Relaxed surfaces of AlO2Pt3 (P-3m1)

Miller indices refer to the conventional cell with roughly a = 2.8 Å, c = 32.7 Å. A slab's termination, or an adsorbate's site, needn't be the most stable one. Unless it was free, the lattice is the bulk crystal's, which may come from another functional.

A (0001) slab (3 Al, 6 O and 9 Pt atoms, net moment 0.6 μB), relaxed in r2SCAN with the first 12 atoms held:
18
Lattice="2.7796 0 0 -1.3898 2.4072 0 0 0 44.6403" pbc="T T F"
O 1.39 0.802 13.122
Al 0 0 14.093
O 0 1.605 15.065
Pt 0 1.605 17.116
O 0 1.605 19.132
Al 0 0 20.147
O 1.39 0.802 21.076
Pt 1.39 0.802 23.261
Pt 1.39 0.802 25.794
Pt 0 1.605 28.105
Pt 0 0 30.396
Pt 1.39 0.802 32.686
O 0 1.605 7.133
Al 0 0 7.888
O 1.39 0.802 9.086
Pt 1.39 0.802 11.026
Pt 0 1.605 34.971
Pt 0 1.605 37.538

A (0001) slab (3 Al, 6 O and 9 Pt atoms, net moment 1.1 μB), relaxed in r2SCAN with the first 14 atoms held:
18
Lattice="2.7796 0 0 -1.3898 2.4072 0 0 0 44.5138" pbc="T T F"
Pt 1.39 0.802 11.69
Pt 0 1.605 14.001
Pt 0 1.605 16.535
O 0 1.605 18.719
Al 0 0 19.649
O 1.39 0.802 20.664
Pt 1.39 0.802 22.679
O 1.39 0.802 24.731
Al 0 0 25.703
O 0 1.605 26.674
Pt 0 1.605 28.726
O 0 1.605 30.742
Al 0 0 31.757
O 1.39 0.802 32.686
Pt 0 1.605 7.11
Pt 0 0 9.416
Pt 1.39 0.802 34.82
Pt 1.39 0.802 37.339

A (10-10) slab (15 Al, 30 O and 45 Pt atoms), relaxed in r2SCAN:
90
Lattice="2.7796 0 0 0 32.6048 0 0 0 25.4537" pbc="T T F"
O 0 6.893 6.903
O 0 31.544 7.039
Pt 0 9.019 7.124
O 0 27.448 7.109
Pt 0 29.486 7.147
Pt 0 11.533 7.159
Pt 0 18.468 7.618
Al 1.39 6.15 7.737
Al 1.39 32.325 7.837
Al 1.39 26.67 7.948
Pt 1.39 16.201 7.952
Pt 0 13.973 8.398
O 0 0.871 8.544
O 0 4.989 8.459
Pt 0 2.946 8.599
O 0 25.574 8.677
Pt 0 23.348 9.001
Pt 0 20.826 9.07
O 1.39 6.919 9.405
Pt 1.39 11.653 9.431
Pt 1.39 9.099 9.463
O 1.39 31.575 9.532
O 1.39 27.523 9.598
Pt 1.39 29.538 9.584
Pt 1.39 18.595 9.913
Al 0 5.958 10.17
Al 0 32.592 10.265
Pt 0 16.278 10.394
Al 0 26.502 10.369
Pt 1.39 13.98 10.864
O 1.39 4.984 10.997
O 1.39 0.94 11.073
Pt 1.39 2.977 11.055
O 1.39 25.62 11.213
Pt 1.39 20.95 11.433
Pt 1.39 23.465 11.352
Pt 0 11.619 11.718
O 0 6.915 11.798
Pt 0 9.085 11.771
O 0 31.634 11.929
O 0 27.568 11.995
Pt 0 29.587 11.974
Pt 0 18.63 12.236
Al 1.39 6.01 12.626
Al 1.39 0 12.727
Pt 1.39 16.302 12.727
Al 1.39 26.595 12.828
Pt 0 13.974 13.217
O 0 0.971 13.525
Pt 0 3.018 13.479
O 0 5.037 13.459
Pt 0 20.985 13.736
Pt 0 23.52 13.682
O 0 25.69 13.656
Pt 1.39 11.655 14.021
Pt 1.39 9.14 14.101
O 1.39 6.985 14.241
Pt 1.39 29.628 14.398
O 1.39 31.665 14.381
O 1.39 27.62 14.456
Pt 1.39 18.625 14.59
Al 0 6.103 15.084
Pt 0 16.327 15.059
Al 0 0.013 15.189
Al 0 26.647 15.284
Pt 1.39 14.01 15.54
O 1.39 1.03 15.921
Pt 1.39 3.067 15.87
O 1.39 5.082 15.856
Pt 1.39 20.952 16.023
Pt 1.39 23.506 15.991
O 1.39 25.685 16.048
Pt 0 11.779 16.384
Pt 0 9.256 16.453
O 0 7.03 16.777
Pt 0 29.659 16.855
O 0 31.734 16.91
O 0 27.616 16.994
Pt 0 18.632 17.056
Al 1.39 5.935 17.506
Pt 1.39 16.404 17.502
Al 1.39 0.28 17.617
Al 1.39 26.455 17.717
Pt 0 14.137 17.836
Pt 0 3.119 18.306
O 0 5.157 18.345
Pt 0 21.071 18.294
Pt 0 23.586 18.329
O 0 1.061 18.415
O 0 25.712 18.551
